Relaxed crystal structures

K4Fe3F12 (R-3m), relaxed in PBE:
{"group": "R-3m", "cell": {"a": 5.834, "c": 28.728}, "sites": [["K", "6c", 0, 0, 0.1398], ["K", "6c", 0, 0, 0.2873], ["Fe", "3a", 0, 0, 0], ["Fe", "6c", 0, 0, 0.418], ["F", "18h", 0.1647, 0.8353, 0.6276], ["F", "18h", 0.1624, 0.8376, 0.4511]]}

FeF3 (R-3c), relaxed in PBE:
{"group": "R-3c", "cell": {"a": 5.417, "c": 13.476}, "sites": [["Fe", "6b", 0, 0, 0], ["F", "18e", 0.5531, 0, 0.25]]}

KFeF4 (Pm), relaxed in PBE:
{"group": "Pm", "cell": {"a": 5.531, "b": 5.709, "c": 9.112, "beta": 99.65}, "sites": [["K", "1a", 0, 0, 0], ["K", "1a", 0.382, 0, 0.6438], ["K", "1b", 0.5378, 0.5, 0.0081], ["Fe", "1a", 0.6048, 0, 0.3171], ["Fe", "1b", 0.0968, 0.5, 0.3215], ["Fe", "1b", 0.9658, 0.5, 0.7388], ["F", "1a", 0.482, 0, 0.1125], ["F", "1a", 0.7622, 0, 0.5094], ["F", "1b", 0.0333, 0.5, 0.5334], ["F", "1b", 0.1096, 0.5, 0.1165], ["F", "2c", 0.2042, 0.2744, 0.8192], ["F", "2c", 0.3483, 0.2481, 0.3605], ["F", "2c", 0.7365, 0.2773, 0.7872], ["F", "2c", 0.8338, 0.2575, 0.2734]]}

FeF4 (R-3), relaxed in PBE:
{"group": "R-3", "cell": {"a": 10.719, "c": 6.555}, "sites": [["Fe", "9e", 0.5, 0, 0], ["F", "18f", 0.19, 0.053, 0.8181], ["F", "18f", 0.2305, 0.2507, 0.5735]]}

FeF4 (P-1), relaxed in PBE:
{"group": "P-1", "cell": {"a": 5.321, "b": 5.474, "c": 7.39, "alpha": 92.67, "beta": 90.48, "gamma": 89.93}, "sites": [["Fe", "1a", 0, 0, 0], ["Fe", "1e", 0.5, 0.5, 0], ["Fe", "1b", 0, 0, 0.5], ["F", "2i", 0.264, 0.2311, 0.956], ["F", "2i", 0.7657, 0.2667, 0.0449], ["F", "2i", 0.0976, 0.0119, 0.2566], ["F", "2i", 0.4245, 0.5108, 0.2251], ["F", "2i", 0.1478, 0.2786, 0.5485], ["F", "2i", 0.7228, 0.1522, 0.4502]]}

FeF4 (P-1), relaxed in PBE:
{"group": "P-1", "cell": {"a": 7.478, "b": 7.429, "c": 7.38, "alpha": 94.06, "beta": 89.73, "gamma": 58.81}, "sites": [["Fe", "1a", 0, 0, 0], ["Fe", "1d", 0.5, 0, 0], ["Fe", "1c", 0, 0.5, 0], ["Fe", "1b", 0, 0, 0.5], ["F", "2i", 0.2845, 0.9304, 1.0324], ["F", "2i", 0.919, 0.2866, 0.9693], ["F", "2i", 0.2875, 0.2821, 0.9416], ["F", "2i", 0.4707, 0.0849, 0.2263], ["F", "2i", 0.0331, 0.4594, 0.2264], ["F", "2i", -0.0666, 0.0777, 0.2622], ["F", "2i", 0.1345, 1.1334, 0.5178], ["F", "2i", 0.2293, 0.7703, 0.4178]]}
